Relaxed structures: P63/mmc NbSe2(0001) on C2/m TaAs2(20-1)

7 cells of NbSe2(0001) on 3 of TaAs2(20-1), with [11-20] along [010]; the film is strained by −1.7% and −2.9% in the plane and +1.6% along its normal. The learned potential PET-MAD placed the film on the substrate, for up to three pairs of terminations. DFT then relaxed up to 6 Å on each side of the interface, with the rest of the substrate held and the rest of the film rigid, and the same atoms of each slab alone.

The interface (36 As, 14 Nb, 28 Se and 18 Ta atoms), relaxed in r2SCAN+rVV10:
96
Lattice="3.4061 0 0 -1.7031 20.4044 0 0 0 38.4" pbc="T T F"
As 0.001 6.137 7.186
As 1.704 12.938 7.186
As 0.001 19.74 7.186
As 0.001 2.377 7.39
As 1.704 9.179 7.39
As 0.001 15.98 7.39
Ta 1.7 4.26 8.072
Ta -0.003 11.062 8.072
Ta 1.7 17.863 8.072
Ta 0 0.27 9.105
Ta 1.703 7.072 9.105
Ta 0 13.873 9.105
As 1.701 2.209 9.708
As -0.002 9.011 9.708
As 1.701 15.812 9.708
As 0.001 5.11 9.969
As 1.704 11.911 9.969
As 0.001 18.713 9.969
As 0 0.003 11.831
As 1.703 6.805 11.831
As 0 13.606 11.831
As 1.703 2.894 12.051
As 0 9.696 12.051
As 1.703 16.497 12.051
Ta 0 4.845 12.651
Ta 1.703 11.646 12.651
Ta 0 18.448 12.651
Ta 1.703 0.843 13.753
Ta 0 7.644 13.753
Ta 1.703 14.446 13.753
As 0 2.794 14.354
As 1.703 9.595 14.354
As 0 16.396 14.354
As 1.713 5.697 14.559
As 0.001 12.483 14.556
As 1.696 19.296 14.594
As 1.67 0.577 16.506
As 0.085 7.433 16.504
As 1.676 14.195 16.465
As 0.05 3.486 16.701
As 1.734 10.241 16.72
As -0.047 17.05 16.758
Ta 1.782 5.455 17.22
Ta -0.004 12.219 17.224
Ta 1.664 19.028 17.347
Ta -0.051 1.49 18.398
Ta -0.06 14.972 18.407
Ta 1.843 8.237 18.452
As 1.625 3.413 18.942
As 0.14 10.195 18.97
As 0.154 6.286 19.071
As 1.64 13.035 19.08
As 1.644 16.89 19.059
As -0.05 20.008 19.181
Se 2.474 8.241 21.365
Se 2.806 2.248 21.485
Se 0.904 5.257 21.49
Se 0.963 11.161 21.476
Se -0.514 14.207 21.467
Se 1.172 17.027 21.674
Se -0.608 19.825 21.759
Nb 2.577 6.323 23.104
Nb 0.84 9.158 23.096
Nb -0.661 12.229 23.115
Nb 1.032 3.265 23.16
Nb 1.177 15.014 23.232
Nb 2.779 0.476 23.342
Nb -0.552 17.886 23.402
Se 0.907 5.316 24.774
Se 2.556 8.24 24.813
Se 1.013 11.139 24.756
Se 2.744 2.459 24.938
Se -0.557 14.03 24.922
Se 1.152 16.904 25.048
Se -0.606 19.887 25.036
Se 1.071 1.443 27.949
Se 2.774 4.358 27.949
Se 1.071 7.273 27.949
Se -0.632 10.188 27.949
Se 1.071 13.103 27.949
Se -0.632 16.018 27.949
Se 1.071 18.933 27.949
Nb 2.774 0.478 29.627
Nb 1.071 3.393 29.627
Nb 2.774 6.308 29.627
Nb 1.07 9.223 29.627
Nb -0.632 12.138 29.627
Nb 1.07 15.053 29.627
Nb -0.632 17.967 29.627
Se 1.07 1.446 31.326
Se 2.773 4.361 31.326
Se 1.07 7.276 31.326
Se -0.633 10.191 31.326
Se 1.07 13.106 31.326
Se -0.633 16.02 31.326
Se 1.07 18.935 31.326

The strained slab of P63/mmc NbSe2(0001) alone (14 Nb and 28 Se atoms), relaxed in r2SCAN+rVV10:
42
Lattice="3.4061 0 0 -1.7031 20.4044 0 0 0 23.04" pbc="T T F"
Se 2.79 2.382 6.669
Se 1.087 5.296 6.669
Se -0.616 8.211 6.669
Se 1.087 11.126 6.669
Se -0.616 14.041 6.669
Se 1.087 16.956 6.669
Se -0.616 19.871 6.669
Nb 2.792 0.433 8.369
Nb 1.089 3.348 8.369
Nb 2.792 6.263 8.369
Nb 1.089 9.178 8.369
Nb -0.614 12.092 8.369
Nb 1.089 15.007 8.369
Nb -0.614 17.922 8.369
Se 2.792 2.384 10.047
Se 1.088 5.299 10.047
Se -0.615 8.214 10.047
Se 1.088 11.129 10.047
Se -0.615 14.044 10.047
Se 1.088 16.959 10.047
Se -0.615 19.874 10.047
Se 1.088 1.423 12.994
Se 2.792 4.338 12.994
Se 1.088 7.252 12.994
Se -0.615 10.167 12.994
Se 1.088 13.082 12.994
Se -0.615 15.997 12.994
Se 1.088 18.912 12.994
Nb 2.791 0.457 14.672
Nb 1.088 3.372 14.672
Nb 2.791 6.287 14.672
Nb 1.088 9.202 14.672
Nb -0.615 12.117 14.672
Nb 1.088 15.032 14.672
Nb -0.615 17.947 14.672
Se 1.088 1.425 16.371
Se 2.791 4.34 16.371
Se 1.088 7.255 16.371
Se -0.615 10.17 16.371
Se 1.088 13.085 16.371
Se -0.615 16 16.371
Se 1.088 18.915 16.371
